Relaxed structures: NaLiO2

In NaLiO2, every Na atom was replaced by K or Rb. Each began in the structure of NaLiO2, and the atoms and the lattice relaxed within its symmetry.

NaLiO2 (P63/mmc), relaxed in r2SCAN (our DFT code):
{"group": "P6_3/mmc", "cell": {"a": 3.274, "c": 8.652}, "sites": [["Li", "2c", "1/3", "2/3", 0.25], ["Na", "2a", 0, 0, 0], ["O", "4f", "1/3", "2/3", 0.6626]]}

NaLiO2 (P63/mmc), relaxed in LDA (VASP):
{"group": "P6_3/mmc", "cell": {"a": 3.224, "c": 8.497}, "sites": [["Li", "2c", "1/3", "2/3", 0.25], ["Na", "2a", 0, 0, 0], ["O", "4f", "1/3", "2/3", 0.6619]]}

NaLiO2 (P63/mmc), relaxed in r2SCAN-L (VASP):
{"group": "P6_3/mmc", "cell": {"a": 3.273, "c": 8.593}, "sites": [["Li", "2c", "1/3", "2/3", 0.25], ["Na", "2a", 0, 0, 0], ["O", "4f", "1/3", "2/3", 0.6604]]}

KLiO2 (P63/mmc), unstable to distortion according to a learned potential, relaxed in r2SCAN (our DFT code):
{"group": "P6_3/mmc", "cell": {"a": 3.403, "c": 10.162}, "sites": [["K", "2a", 0, 0, 0], ["Li", "2c", "1/3", "2/3", 0.25], ["O", "4f", "1/3", "2/3", 0.676]]}

KLiO2 (P63/mmc), unstable to distortion according to a learned potential, relaxed in PBEsol (our DFT code):
{"group": "P6_3/mmc", "cell": {"a": 3.415, "c": 10.046}, "sites": [["K", "2a", 0, 0, 0], ["Li", "2c", "1/3", "2/3", 0.25], ["O", "4f", "1/3", "2/3", 0.6756]]}

RbLiO2 (P63/mmc), unstable to distortion according to a learned potential, relaxed in PBEsol (our DFT code):
{"group": "P6_3/mmc", "cell": {"a": 3.478, "c": 10.649}, "sites": [["Li", "2c", "1/3", "2/3", 0.25], ["O", "4f", "1/3", "2/3", 0.6798], ["Rb", "2a", 0, 0, 0]]}

RbLiO2 (P63/mmc), unstable to distortion according to a learned potential, relaxed in LDA (VASP):
{"group": "P6_3/mmc", "cell": {"a": 3.396, "c": 10.554}, "sites": [["Li", "2c", "1/3", "2/3", 0.25], ["O", "4f", "1/3", "2/3", 0.6795], ["Rb", "2a", 0, 0, 0]]}

RbLiO2 (P63/mmc), unstable to distortion according to a learned potential, relaxed in r2SCAN-L (VASP):
{"group": "P6_3/mmc", "cell": {"a": 3.457, "c": 10.796}, "sites": [["Li", "2c", "1/3", "2/3", 0.25], ["O", "4f", "1/3", "2/3", 0.6792], ["Rb", "2a", 0, 0, 0]]}
